Relaxed structures from a DFT study of a Si vacancy near the interface of HfO2 on Si(001)

They can include metastable forms and reference structures, such as a clean host or a free molecule. Learned potentials proposed many of the starting structures, and made any amorphous part.

A periodic cell (H4Hf39O90Si103, charge +1, net moment 1 μB), relaxed in r2SCAN:
236
Lattice="10.8885 0 0 0 10.8885 0 -0.3885 -0.5417 31.6355" pbc="T T T"
O 1.354 9.325 0.162
O 1.204 4.122 0.285
Si 7.661 8.37 0.367
Si 0.181 10.451 0.387
Si 5.395 10.712 0.425
Si 2.421 3.049 0.522
Si -0.008 5.167 0.641
Si 7.475 3.154 0.724
Si 5.853 4.945 0.71
Si 2.423 8.194 0.666
Si 1.256 1.286 1.669
Si 9.353 9.448 1.69
Si 6.57 1.319 1.849
Si 9.324 3.998 1.922
Si 4.002 4.072 1.916
Si 6.72 6.77 1.88
Si 3.959 9.479 1.859
Si 1.169 6.722 1.953
Si 8.041 -0.048 3.098
Si 10.75 2.573 3.131
Si 2.578 -0.014 3.157
Si 2.611 5.409 3.25
Si 5.307 8.097 3.208
Si 10.657 8.123 3.186
Si 5.241 2.63 3.276
Si 8.072 5.446 3.283
Si 9.375 1.275 4.525
Si 1.214 3.986 4.512
Si 1.182 9.498 4.506
Si 6.687 9.489 4.51
Si 3.892 1.287 4.616
Si 6.649 4.04 4.564
Si 3.937 6.775 4.6
Si 9.404 6.78 4.641
Si 5.313 -0.074 5.9
Si 10.718 -0.066 5.904
Si 2.544 2.666 5.939
Si 8.027 2.655 5.888
Si 5.289 5.39 5.936
Si 10.785 5.369 5.905
Si 2.542 8.133 5.894
Si 8.01 8.145 5.928
Si 9.394 4.021 7.237
Si 3.928 9.467 7.245
Si 1.166 1.306 7.269
Si 6.655 1.303 7.268
Si 3.915 4.032 7.291
Si 1.219 6.751 7.283
Si 6.653 6.775 7.268
Si 9.369 9.483 7.3
Si 2.546 -0.075 8.575
Si 5.285 2.657 8.632
Si 10.732 2.681 8.643
Si 8.049 5.4 8.569
Si 5.274 8.109 8.626
Si 10.728 8.101 8.643
Si 8.011 -0.045 8.662
Si 2.575 5.396 8.666
Si 3.858 1.286 9.94
Si 6.683 4.068 9.915
Si 9.37 1.333 10.012
Si 1.198 4.038 10.024
Si 9.373 6.722 9.993
Si 3.947 6.754 10.015
Si 1.216 9.473 9.975
Si 6.622 9.473 9.999
Si -0.114 -0.024 11.333
Si 5.206 -0.044 11.325
Si 8.002 2.743 11.332
Si 5.329 5.346 11.334
Si 7.955 8.04 11.329
Si 2.57 2.642 11.373
Si 10.737 5.388 11.405
Si 2.579 8.118 11.352
Si 9.336 9.473 12.533
Si 6.38 1.57 12.551
Si 4.157 3.809 12.657
Si 1.309 6.701 12.72
Si 1.204 1.324 12.797
Si 9.355 4.051 12.787
Si 6.618 6.69 12.775
Si 3.889 9.48 12.755
Si 7.833 0.041 13.694
Si -0.129 8.188 13.945
Si 2.788 5.223 14.075
Si 5.21 8.044 14.095
Si 2.671 0.053 14.176
Si 10.702 2.688 14.177
Si 8.019 5.395 14.206
Si 6.657 9.538 15.125
Si 9.013 1.323 15.207
Si 9.517 6.8 15.371
Si 1.139 9.545 15.413
Si 1.336 4.032 15.5
Si 4.228 1.332 15.557
Si 3.911 6.703 15.59
Si 6.801 2.007 16.006
Si 7.02 4.358 16.133
Si 8.117 8.327 16.439
Si 10.224 -0.205 16.519
Si 1.98 7.665 16.596
Si 0.372 5.868 16.682
Si 5.484 -0.175 16.805
Si 3.011 2.96 16.875
H 8.134 4.45 17.139
Si 5.138 5.318 17.183
O 9.162 9.501 17.174
O 6.568 1.01 17.344
O 6.989 7.647 17.347
O 4.06 4.075 17.547
O 10.543 0.492 17.972
H 2.258 8.018 18.007
O 4.978 9.746 18.017
O 2.417 2.286 18.239
O 0.005 5.447 18.194
O 5.627 5.872 18.642
Hf 5.961 8.005 19.086
Hf 9.218 10.263 19.282
Hf 1.001 1.425 19.429
O 7.71 9.01 19.411
O 1.65 10.314 19.514
O 3.869 7.896 19.625
Hf 3.642 9.993 19.736
O 10.586 2.873 19.753
O 8.563 6.183 19.838
O 8.077 0.919 19.874
O 4.356 1.048 19.936
Hf 10.104 4.889 19.937
O 5.977 3.061 20.02
Hf 3.967 3.167 20.238
O 10.114 8.774 20.267
O 2.492 4.555 20.478
Hf 6.826 4.98 20.492
O 8.508 3.801 20.642
O 5.468 9.707 20.644
O 10.482 0.41 20.751
Hf 6.255 0.85 20.789
O 6.523 7.168 20.821
O 2.089 1.975 21.046
O 4.813 5.07 21.109
Hf 3.31 6.612 21.151
Hf 8.403 7.886 21.18
Hf 9.195 2.032 21.363
O 0.337 5.291 21.516
Hf 0.825 9.594 21.467
O 1.494 7.661 21.58
O 2.912 10.082 21.64
O 7.601 9.93 21.889
O 7.294 1.952 22.174
O 4.064 2.861 22.256
Hf 1.638 3.812 22.264
O 9.122 6.352 22.408
O 4.379 7.668 22.358
O -0.235 2.833 22.545
O 6.906 4.925 22.523
O 5.237 0.454 22.658
Hf 3.195 0.871 22.752
O 10.138 8.739 22.804
Hf 5.692 9.085 22.758
O 3.008 5.421 22.939
Hf 0.142 6.771 22.991
Hf 5.007 4.53 23.246
O 1.034 -0.257 23.273
O 7.426 7.989 23.27
O 9.206 0.79 23.389
O 2.022 2.263 23.664
Hf 8.606 9.778 23.724
O 0.836 5.048 24.047
Hf 7.831 6.026 24.022
Hf 0.192 1.486 24.083
Hf 6.774 1.5 24.087
O 1.612 7.735 24.344
O 5.998 3.262 24.434
O 3.284 -0.249 24.493
O 5.718 6.011 24.51
O 6.672 10.368 24.455
O 9.918 6.672 24.833
O 4.961 8.598 24.756
Hf 2.597 5.997 24.942
O 3.658 4.248 25.091
O 8.538 4.431 25.206
Hf 1.645 9.585 25.261
O 0.241 2.866 25.536
O 5.107 1.346 25.574
O 8.876 9.625 25.705
O 0.715 0.407 25.795
O 7.994 1.524 25.757
Hf 10.503 4.807 25.759
O 7.638 7.044 25.859
Hf 4.787 10.285 25.885
Hf 5.659 7.261 26.102
Hf 4.377 3.001 26.407
O 1.396 5.651 26.539
O 3.642 6.833 26.486
Hf 9.397 7.774 26.572
O 0.346 8.707 26.743
Hf 7.782 3.301 26.83
O 3.055 9.484 26.78
O 5.926 4.21 26.896
O 6.227 9.209 27.049
Hf 8.005 -0.117 27.299
O 2.497 2.704 27.338
Hf 0.471 1.833 27.356
O 9.76 3.383 27.352
O 9.886 5.995 27.508
O 4.488 0.338 27.93
O 9.815 0.5 27.868
O 7.084 1.716 28.001
Hf 2.304 6.663 28.107
O 6.098 6.746 28.118
O 8.883 8.902 28.216
O 1.43 0.223 28.548
O 7.817 4.336 28.738
O 3.659 5.303 28.688
Hf -0.072 9.722 28.674
O 4.722 2.965 28.757
Hf 3.121 9.927 28.781
Hf 5.848 4.901 28.873
Hf 10.069 4.623 29.011
O 1.65 8.46 29
O 0.52 2.977 29.093
Hf 2.497 3.626 29.147
O 6.943 -0.421 29.184
O 1.181 5.368 29.182
Hf 6.392 8.497 29.165
Hf 5.628 1.177 29.266
O 4.417 8.5 29.283
O 7.507 7.35 30.48
O 10.216 10.216 30.518
O 4.469 0.01 30.678
O 2.784 2.42 30.726
O 5.363 4.848 30.799
H 7.307 2.268 30.887
O 9.767 5.096 30.922
H 2.68 6.973 31.145
O 6.13 9.025 31.596

A periodic cell (H4Hf39O90Si103, charge -1, net moment 1 μB), relaxed in r2SCAN:
236
Lattice="10.8885 0 0 0 10.8885 0 -0.3885 -0.5417 31.6355" pbc="T T T"
O 1.351 9.334 0.149
O 1.211 4.135 0.263
Si 7.653 8.368 0.37
Si 0.178 10.46 0.395
Si 5.382 10.706 0.43
Si 2.422 3.055 0.529
Si -0.003 5.172 0.647
Si 7.467 3.161 0.726
Si 5.846 4.954 0.715
Si 2.414 8.204 0.677
Si 1.255 1.294 1.669
Si 9.346 9.453 1.685
Si 6.563 1.322 1.844
Si 9.325 4.005 1.921
Si 3.996 4.08 1.917
Si 6.716 6.776 1.884
Si 3.951 9.484 1.871
Si 1.165 6.729 1.96
Si 8.039 -0.043 3.105
Si 10.748 2.582 3.139
Si 2.572 -0.002 3.169
Si 5.305 8.104 3.22
Si 10.651 8.132 3.195
Si 5.241 2.641 3.281
Si 2.611 5.42 3.263
Si 8.072 5.454 3.288
Si 9.381 1.277 4.535
Si 1.218 3.992 4.524
Si 1.18 9.504 4.516
Si 6.69 9.492 4.521
Si 3.898 1.295 4.623
Si 6.652 4.047 4.573
Si 3.938 6.781 4.615
Si 9.407 6.783 4.649
Si 5.316 -0.066 5.913
Si 10.725 -0.057 5.926
Si 8.029 2.661 5.898
Si 10.784 5.374 5.92
Si 2.545 8.146 5.912
Si 8.013 8.148 5.944
Si 2.55 2.673 5.953
Si 5.295 5.401 5.957
Si 1.191 1.306 7.295
Si 6.664 1.306 7.285
Si 3.928 4.033 7.314
Si 9.402 4.015 7.255
Si 1.229 6.752 7.296
Si 6.665 6.779 7.298
Si 3.94 9.472 7.268
Si 9.374 9.486 7.317
Si 2.584 -0.056 8.616
Si 8.046 5.383 8.597
Si 8.015 -0.04 8.683
Si 5.298 2.658 8.659
Si 10.74 2.678 8.658
Si 2.582 5.404 8.684
Si 5.29 8.129 8.658
Si 10.736 8.105 8.654
Si 3.905 1.292 10.011
Si 9.377 1.34 10.03
Si 1.214 4.03 10.041
Si 6.697 4.046 9.969
Si 9.382 6.713 9.998
Si 3.968 6.752 10.036
Si 1.238 9.474 9.983
Si 6.619 9.506 10.049
Si -0.104 -0.03 11.33
Si 7.961 8.034 11.32
Si 5.275 0.018 11.442
Si 2.594 2.67 11.405
Si 8.01 2.707 11.387
Si 5.311 5.323 11.366
Si -0.136 5.394 11.411
Si 2.599 8.128 11.366
Si 9.401 9.403 12.524
Si 4.155 3.814 12.749
Si 1.337 6.694 12.733
Si 1.211 1.322 12.786
Si 6.508 1.56 12.785
Si 9.38 4.05 12.791
Si 6.624 6.684 12.763
Si 3.905 9.489 12.779
Si 7.973 -0.049 13.692
Si -0.105 8.142 13.943
Si 2.773 5.242 14.076
Si 5.218 8.03 14.095
Si 2.62 0.033 14.18
Si -0.17 2.676 14.173
Si 8.023 5.4 14.19
Si 6.662 9.533 15.104
Si 9.029 1.333 15.204
Si 9.509 6.799 15.374
Si 1.113 9.525 15.414
Si 1.331 4.041 15.513
Si 4.092 1.304 15.58
Si 3.909 6.701 15.601
Si 6.637 1.967 15.652
Si 6.951 4.277 16.002
Si 8.114 8.339 16.419
Si 10.218 -0.187 16.508
Si 1.973 7.665 16.6
Si 5.457 -0.159 16.747
Si 0.361 5.871 16.678
Si 2.983 2.957 16.899
H 8.036 4.211 17.046
O 6.545 1.068 17.126
Si 5.15 5.285 17.156
O 9.146 9.521 17.183
O 7.019 7.635 17.358
O 4.071 4.051 17.586
O 10.555 0.482 17.986
H 2.228 8.026 18.015
O 5.039 9.781 18.034
O -0.002 5.454 18.204
O 2.413 2.364 18.331
O 5.662 5.846 18.62
Hf 5.971 8.006 19.043
Hf 9.203 10.264 19.269
Hf 0.981 1.419 19.421
O 7.702 9.008 19.423
O 1.656 10.32 19.526
O 3.881 7.903 19.616
Hf 3.656 9.998 19.716
O 10.569 2.872 19.763
O 8.561 6.19 19.849
O 8.052 0.919 19.865
O 4.319 1.065 19.934
Hf 10.099 4.893 19.927
O 5.944 3.045 20.046
Hf 3.914 3.179 20.165
O 10.105 8.782 20.271
O 2.465 4.578 20.477
Hf 6.807 4.994 20.458
O 8.483 3.802 20.609
O 5.46 9.747 20.661
O 10.465 0.411 20.756
Hf 6.227 0.915 20.774
O 6.511 7.175 20.803
O 2.056 1.979 21.055
O 4.795 5.087 21.077
Hf 3.312 6.629 21.139
Hf 8.387 7.889 21.174
Hf 9.19 2.044 21.342
O 0.319 5.292 21.523
Hf 0.825 9.603 21.458
O 1.487 7.667 21.576
O 2.914 10.092 21.637
O 7.606 9.92 21.898
O 7.302 1.97 22.173
O 4.012 2.899 22.223
Hf 1.639 3.817 22.259
O 9.114 6.36 22.419
O 4.38 7.682 22.353
O -0.25 2.837 22.547
O 6.887 4.943 22.502
O 5.232 0.505 22.657
Hf 3.187 0.895 22.728
Hf 5.688 9.11 22.743
O 10.139 8.742 22.816
O 3.002 5.441 22.934
Hf 0.136 6.776 22.987
Hf 4.989 4.538 23.213
O 1.027 -0.25 23.27
O 7.407 7.985 23.272
O 9.191 0.791 23.408
O 2.014 2.269 23.67
Hf 8.601 9.775 23.721
Hf 7.816 6.026 24.015
Hf 0.183 1.492 24.077
Hf 6.778 1.504 24.08
O 0.835 5.055 24.052
O 1.612 7.745 24.343
O 5.962 3.254 24.396
O 6.655 10.375 24.44
O 3.285 -0.229 24.486
O 5.706 6.007 24.51
O 9.916 6.675 24.838
O 4.951 8.603 24.757
Hf 2.595 6.006 24.939
O 3.645 4.254 25.088
O 8.53 4.432 25.212
Hf 1.645 9.598 25.251
O 0.231 2.873 25.534
O 5.121 1.352 25.601
O 8.848 9.628 25.71
O 0.711 0.417 25.793
O 7.98 1.527 25.77
Hf 10.498 4.817 25.761
O 7.634 7.045 25.856
Hf 4.778 10.291 25.884
Hf 5.657 7.268 26.095
Hf 4.373 3.01 26.401
O 1.394 5.665 26.542
O 3.642 6.84 26.486
Hf 9.394 7.782 26.57
O 0.335 8.724 26.727
Hf 7.787 3.299 26.846
O 3.046 9.501 26.778
O 5.931 4.203 26.891
O 6.219 9.212 27.052
Hf 7.997 -0.119 27.31
O 2.496 2.705 27.338
Hf 0.469 1.838 27.353
O 9.764 3.392 27.356
O 9.883 6.004 27.512
O 4.488 0.334 27.943
O 9.81 0.507 27.866
O 7.091 1.717 28.027
Hf 2.317 6.671 28.112
O 6.097 6.745 28.115
O 8.885 8.908 28.218
O 1.427 0.229 28.546
O 7.818 4.34 28.741
O 3.664 5.298 28.682
Hf -0.077 9.73 28.679
O 4.723 2.963 28.756
Hf 3.116 9.936 28.792
Hf 5.847 4.9 28.877
Hf 10.079 4.633 29.019
O 1.637 8.466 28.989
O 0.521 2.981 29.091
O 6.932 -0.429 29.19
Hf 2.497 3.624 29.154
O 1.189 5.372 29.18
Hf 6.366 8.491 29.178
Hf 5.625 1.177 29.281
O 4.384 8.468 29.256
O 7.495 7.349 30.475
O 10.22 10.228 30.517
O 4.449 -0.016 30.664
O 2.784 2.417 30.724
O 5.365 4.853 30.796
H 7.283 2.28 30.881
O 9.777 5.108 30.92
H 2.676 6.985 31.155
O 6.108 9.014 31.572

A periodic cell (H4Hf39O90Si103), relaxed in r2SCAN:
236
Lattice="10.8885 0 0 0 10.8885 0 -0.3885 -0.5417 31.6355" pbc="T T T"
O 1.371 9.305 0.163
O 1.227 4.116 0.284
Si 7.669 8.359 0.382
Si 0.2 10.432 0.406
Si 2.438 3.034 0.538
Si 5.427 10.721 0.469
Si 5.87 4.923 0.724
Si 0.01 5.151 0.661
Si 2.437 8.182 0.701
Si 7.492 3.128 0.764
Si 1.274 1.268 1.685
Si 9.371 9.426 1.709
Si 6.601 1.301 1.917
Si 4.019 4.047 1.936
Si 6.733 6.751 1.893
Si 3.978 9.469 1.888
Si 9.346 3.983 1.951
Si 1.185 6.702 1.986
Si 2.589 -0.031 3.193
Si 10.77 2.55 3.166
Si 5.321 8.073 3.241
Si 10.67 8.102 3.228
Si 8.071 10.8 3.16
Si 5.26 2.625 3.33
Si 2.631 5.385 3.291
Si 8.084 5.43 3.314
Si 9.41 1.246 4.579
Si 1.244 3.949 4.558
Si 6.669 4.037 4.627
Si 3.961 6.748 4.65
Si 6.716 9.428 4.57
Si 1.197 9.476 4.553
Si 3.922 1.253 4.653
Si 9.423 6.748 4.683
Si 8.044 2.627 5.936
Si 10.797 5.332 5.946
Si 2.567 8.114 5.945
Si 5.343 10.775 5.942
Si 10.741 -0.093 5.98
Si 2.583 2.627 5.99
Si 5.313 5.387 6.03
Si 8.023 8.071 6.017
Si 1.234 1.26 7.34
Si 6.678 1.263 7.319
Si 9.415 3.979 7.295
Si 1.244 6.709 7.314
Si 3.981 9.425 7.309
Si 3.957 3.984 7.365
Si 6.685 6.717 7.439
Si 9.365 9.446 7.364
Si 2.636 -0.107 8.659
Si 8.006 -0.071 8.741
Si 5.32 2.591 8.722
Si 10.776 2.651 8.669
Si 8.045 5.238 8.737
Si 2.601 5.365 8.704
Si 10.734 8.047 8.665
Si 5.314 8.14 8.778
Si 9.443 1.286 10.022
Si 9.363 6.685 10.028
Si 1.292 9.381 9.961
Si 3.926 1.262 10.094
Si 1.21 4.019 10.059
Si 4.012 6.662 10.074
Si 6.746 3.793 10.173
Si 6.592 9.591 10.224
Si -0.038 -0.102 11.257
Si 7.953 8.032 11.349
Si 2.571 2.651 11.41
Si 5.373 5.242 11.416
Si 10.719 5.354 11.424
Si 2.598 8.026 11.359
Si 8.113 2.348 11.647
Si 5.182 0.127 11.761
Si 9.419 9.43 12.478
Si 1.181 1.284 12.745
Si 1.293 6.663 12.738
Si 4.093 3.828 12.79
Si 9.376 3.99 12.819
Si 6.624 6.677 12.789
Si 3.803 9.416 12.802
Si 8.043 0.221 13.355
Si 5.316 1.927 13.743
Si -0.165 8.124 13.923
Si 2.747 5.3 14.113
Si 5.227 8.069 14.091
Si 2.413 -0.114 14.158
Si -0.076 2.718 14.158
Si 8.034 5.398 14.186
Si 6.694 9.724 14.865
Si 9.133 1.354 15.062
Si 9.451 6.838 15.362
Si 0.999 9.452 15.432
Si 3.804 1.219 15.457
Si 1.305 4.107 15.53
Si 6.978 2.164 15.625
Si 3.912 6.757 15.61
Si 7.055 4.424 16.107
Si 8.039 8.455 16.299
Si 10.174 -0.185 16.476
Si 5.422 -0.066 16.569
Si 1.948 7.663 16.624
Si 0.303 5.915 16.684
Si 2.933 2.998 16.848
O 6.451 1.216 16.908
Si 5.132 5.321 17.131
O 9.051 9.588 17.131
H 8.106 4.545 17.175
O 6.865 7.825 17.192
O 4.081 4.046 17.497
O 10.502 0.521 17.929
O 5 9.929 17.894
H 2.171 8.044 18.036
O -0.038 5.483 18.202
O 2.393 2.36 18.259
O 5.645 5.909 18.577
Hf 5.943 8.078 18.997
Hf 9.181 10.293 19.245
Hf 0.958 1.459 19.389
O 7.701 9.011 19.363
O 1.631 10.362 19.463
O 3.869 7.968 19.557
Hf 3.638 10.065 19.644
O 10.536 2.902 19.722
O 8.021 0.945 19.816
O 8.527 6.212 19.811
O 4.303 1.119 19.894
Hf 10.068 4.92 19.929
O 5.934 3.087 20.01
Hf 3.905 3.218 20.165
O 10.087 8.809 20.244
O 2.451 4.613 20.441
Hf 6.79 5.029 20.437
O 8.462 3.83 20.611
O 5.46 9.789 20.563
O 10.445 0.44 20.712
Hf 6.204 0.954 20.74
O 6.483 7.22 20.751
O 2.036 2.019 21.011
O 4.778 5.121 21.046
Hf 3.302 6.674 21.102
Hf 8.363 7.914 21.143
Hf 9.173 2.065 21.323
Hf 0.814 9.628 21.419
O 0.31 5.321 21.506
O 1.478 7.697 21.543
O 2.903 10.129 21.565
O 7.6 9.929 21.851
O 7.285 1.983 22.147
O 3.998 2.923 22.2
Hf 1.626 3.851 22.238
O 4.362 7.733 22.307
O 9.103 6.392 22.384
O -0.266 2.863 22.514
O 6.868 4.985 22.475
O 5.208 0.509 22.608
Hf 3.161 0.905 22.704
Hf 5.68 9.144 22.706
O 10.144 8.778 22.798
O 2.994 5.48 22.903
Hf 0.126 6.806 22.967
O 1.039 -0.208 23.216
Hf 4.977 4.569 23.197
O 7.393 8.01 23.241
O 9.184 0.808 23.372
O 1.998 2.298 23.635
Hf 8.591 9.793 23.698
Hf 0.171 1.517 24.05
O 0.824 5.077 24.028
Hf 7.806 6.051 23.996
Hf 6.768 1.531 24.063
O 1.602 7.765 24.317
O 5.948 3.278 24.362
O 6.64 10.399 24.397
O 3.277 -0.214 24.456
O 5.694 6.03 24.491
O 4.951 8.62 24.727
O 9.9 6.693 24.812
Hf 2.583 6.023 24.921
O 3.633 4.272 25.065
O 8.513 4.45 25.19
Hf 1.633 9.613 25.229
O 0.219 2.889 25.512
O 5.112 1.373 25.58
O 7.967 1.547 25.744
Hf 10.481 4.83 25.741
O 8.831 9.642 25.685
O 0.695 0.431 25.756
O 7.62 7.063 25.837
Hf 4.777 10.306 25.856
Hf 5.645 7.288 26.086
Hf 4.356 3.027 26.389
O 1.379 5.673 26.518
O 3.628 6.85 26.474
Hf 9.384 7.796 26.552
O 0.323 8.742 26.702
O 3.042 9.509 26.744
Hf 7.773 3.316 26.836
O 5.916 4.218 26.877
O 6.206 9.228 27.027
Hf 7.988 -0.102 27.296
Hf 0.457 1.849 27.334
O 2.48 2.716 27.324
O 9.755 3.405 27.338
O 9.873 6.016 27.495
O 4.479 0.343 27.931
O 9.805 0.513 27.854
O 7.091 1.731 28.012
Hf 2.291 6.658 28.095
O 6.076 6.763 28.111
O 8.874 8.917 28.202
O 1.418 0.233 28.522
O 4.709 2.969 28.734
O 7.806 4.356 28.727
O 3.648 5.303 28.685
Hf -0.087 9.737 28.671
Hf 3.104 9.933 28.743
Hf 5.829 4.909 28.872
Hf 10.061 4.636 29.011
O 1.634 8.461 28.957
O 0.505 2.979 29.079
O 6.934 -0.418 29.165
Hf 2.483 3.619 29.152
O 1.17 5.366 29.166
Hf 6.38 8.503 29.18
Hf 5.618 1.184 29.273
O 4.404 8.528 29.287
O 7.496 7.35 30.48
O 10.243 10.199 30.525
O 4.53 0.048 30.722
O 2.779 2.41 30.719
O 5.384 4.81 30.8
H 7.308 2.223 30.925
O 9.789 5.075 30.929
H 2.69 6.956 31.177
O 6.145 9.026 31.601

A periodic cell (H4Hf39O90Si103, charge -1, net moment 1 μB), relaxed in r2SCAN:
236
Lattice="10.8885 0 0 0 10.8885 0 -0.3885 -0.5417 31.6355" pbc="T T T"
O 1.428 9.302 0.146
O 1.287 4.115 0.255
Si 7.715 8.338 0.37
Si 0.241 10.409 0.406
Si 2.473 3.002 0.528
Si 5.53 10.738 0.52
Si 5.919 4.888 0.726
Si 0.056 5.131 0.656
Si 2.498 8.18 0.685
Si 7.558 3.105 0.769
Si 1.315 1.246 1.688
Si 9.423 9.391 1.709
Si 4.07 4.002 1.927
Si 6.784 6.726 1.884
Si 4.044 9.46 1.88
Si 6.703 1.284 1.961
Si 9.408 3.958 1.957
Si 1.247 6.686 1.965
Si 2.645 -0.055 3.189
Si 10.824 2.526 3.18
Si 5.376 8.051 3.237
Si 10.729 8.071 3.22
Si 8.153 10.769 3.188
Si 5.317 2.586 3.331
Si 2.684 5.355 3.276
Si 8.138 5.405 3.31
Si 1.257 9.444 4.544
Si 9.491 1.211 4.605
Si 1.301 3.929 4.564
Si 6.732 3.988 4.611
Si 4.018 6.713 4.64
Si 6.769 9.405 4.574
Si 3.974 1.226 4.659
Si 9.48 6.722 4.678
Si 8.108 2.591 5.942
Si 2.618 8.079 5.938
Si 2.635 2.602 5.999
Si -0.04 5.308 5.953
Si 5.369 5.322 5.996
Si 8.083 8.049 6.007
Si 5.389 10.747 5.953
Si -0.056 10.762 5.995
Si 6.737 1.231 7.326
Si 9.479 3.945 7.306
Si 1.3 6.681 7.324
Si 4.011 9.393 7.311
Si 1.315 1.231 7.373
Si 4.014 3.951 7.371
Si 6.743 6.646 7.37
Si 9.44 9.418 7.355
Si 2.724 -0.116 8.723
Si 8.071 -0.121 8.727
Si -0.056 2.61 8.691
Si 5.388 2.571 8.732
Si 8.099 5.231 8.717
Si 2.648 5.323 8.716
Si -0.088 8.029 8.679
Si 5.344 8.011 8.674
Si 9.45 1.289 10.041
Si 9.453 6.627 10.028
Si 1.313 9.396 10.001
Si 1.306 3.947 10.095
Si 4.034 6.646 10.081
Si 6.654 9.378 10.052
Si 4.111 1.192 10.168
Si 6.79 3.829 10.157
Si -0.056 -0.096 11.304
Si 8.019 7.957 11.324
Si -0.089 5.312 11.436
Si 5.405 5.252 11.432
Si 2.645 8.048 11.377
Si 2.692 2.581 11.463
Si 5.503 -0.133 11.628
Si 8.101 2.417 11.626
Si 9.26 9.538 12.487
Si 1.271 6.734 12.735
Si 1.215 1.278 12.772
Si 9.416 3.987 12.823
Si 6.663 6.668 12.818
Si 3.924 9.417 12.785
Si 4.109 3.895 12.852
Si 7.59 0.298 13.137
Si 10.654 8.218 13.889
Si 2.51 -0.096 14.143
Si 2.698 5.348 14.122
Si 5.252 8.046 14.139
Si 5.368 2.303 14.159
Si -0.108 2.661 14.189
Si 8.065 5.375 14.215
Si 9.011 1.259 14.926
Si 6.669 9.74 14.912
Si 9.462 6.869 15.348
Si 1.024 9.488 15.389
Si 1.288 4.103 15.537
Si 3.812 1.244 15.556
Si 3.91 6.745 15.626
Si 7.091 2.254 15.883
Si 7.176 4.517 16.262
Si 8.035 8.463 16.302
Si 10.157 -0.16 16.418
Si 5.449 -0.043 16.629
Si 1.946 7.69 16.603
Si 0.308 5.941 16.671
Si 2.921 3.021 16.885
O 6.487 1.21 17.058
O 9.08 9.581 17.133
Si 5.144 5.324 17.153
O 6.89 7.819 17.233
H 8.175 4.907 17.316
O 4.098 4.046 17.542
O 10.469 0.574 17.881
O 4.997 9.926 17.94
H 2.14 8.096 18.014
O -0.046 5.535 18.202
O 2.376 2.443 18.33
O 5.617 5.937 18.611
Hf 5.922 8.102 18.993
Hf 9.161 10.315 19.204
Hf 0.915 1.477 19.366
O 7.668 9.056 19.377
O 1.596 10.384 19.447
O 3.833 7.98 19.564
Hf 3.602 10.071 19.638
O 10.5 2.928 19.711
O 7.995 0.958 19.81
O 8.498 6.253 19.82
O 4.261 1.13 19.903
Hf 10.035 4.95 19.9
O 5.891 3.107 20.009
Hf 3.859 3.234 20.122
O 10.06 8.835 20.218
O 2.413 4.635 20.438
Hf 6.749 5.063 20.428
O 8.42 3.857 20.575
O 5.412 9.808 20.584
O 10.412 0.463 20.695
Hf 6.172 0.97 20.727
O 6.454 7.263 20.772
O 1.985 2.028 21.007
O 4.74 5.145 21.043
Hf 3.259 6.683 21.09
Hf 8.342 7.944 21.14
Hf 9.135 2.095 21.29
Hf 0.771 9.643 21.401
O 0.265 5.329 21.494
O 1.429 7.71 21.535
O 2.853 10.148 21.56
O 7.548 9.951 21.867
O 7.257 2.007 22.125
O 3.944 2.947 22.18
Hf 1.589 3.855 22.221
O 4.311 7.741 22.306
O 9.058 6.403 22.386
O 10.58 2.869 22.505
O 6.829 5.004 22.466
O 5.182 0.545 22.606
Hf 3.137 0.935 22.675
Hf 5.641 9.141 22.691
O 10.08 8.781 22.77
O 2.95 5.485 22.898
Hf 0.081 6.808 22.955
O 0.973 -0.226 23.223
Hf 4.938 4.577 23.181
O 7.354 8.024 23.256
O 9.128 0.821 23.382
O 1.956 2.297 23.624
Hf 8.545 9.802 23.696
Hf 0.126 1.522 24.035
Hf 6.739 1.544 24.037
O 0.778 5.08 24.017
Hf 7.756 6.062 23.991
O 5.931 3.289 24.328
O 1.558 7.762 24.306
O 3.241 -0.2 24.43
O 6.581 10.413 24.408
O 5.644 6.037 24.486
O 4.908 8.617 24.718
O 9.855 6.699 24.806
Hf 2.543 6.017 24.907
O 3.593 4.267 25.062
O 8.469 4.454 25.178
Hf 1.589 9.624 25.182
O 0.171 2.89 25.499
O 5.07 1.399 25.574
O 0.658 0.439 25.746
O 7.921 1.551 25.741
Hf 10.431 4.83 25.728
O 8.774 9.64 25.682
Hf 4.76 10.32 25.818
O 7.571 7.051 25.852
Hf 5.595 7.293 26.088
Hf 4.301 3.028 26.403
O 1.334 5.652 26.501
O 3.581 6.834 26.477
Hf 9.341 7.796 26.543
O 0.274 8.755 26.671
O 3.014 9.489 26.69
Hf 7.723 3.322 26.824
O 5.869 4.229 26.866
O 6.155 9.232 27.021
Hf 7.942 -0.088 27.284
Hf 0.408 1.849 27.32
O 2.423 2.718 27.326
O 9.708 3.403 27.326
O 9.838 6.017 27.49
O 4.43 0.349 27.924
O 9.763 0.508 27.85
O 7.063 1.748 28.013
Hf 2.225 6.619 28.081
O 5.996 6.78 28.13
O 8.835 8.912 28.199
O 1.378 0.221 28.497
Hf 3.046 9.906 28.649
O 4.663 2.974 28.711
O 7.766 4.372 28.712
O 3.594 5.292 28.708
Hf -0.135 9.729 28.655
Hf 5.779 4.911 28.866
O 1.593 8.43 28.91
Hf 10.001 4.624 29.007
O 6.91 -0.406 29.138
O 0.448 2.958 29.079
Hf 2.425 3.597 29.165
O 1.113 5.341 29.161
Hf 6.363 8.517 29.194
Hf 5.576 1.187 29.27
O 4.396 8.628 29.351
O 7.506 7.338 30.458
O 10.256 10.167 30.527
O 2.773 2.353 30.69
O 4.673 0.163 30.832
O 5.4 4.769 30.799
H 7.371 2.19 30.935
O 9.792 5.039 30.938
H 2.74 6.957 31.152
O 6.208 9.025 31.601
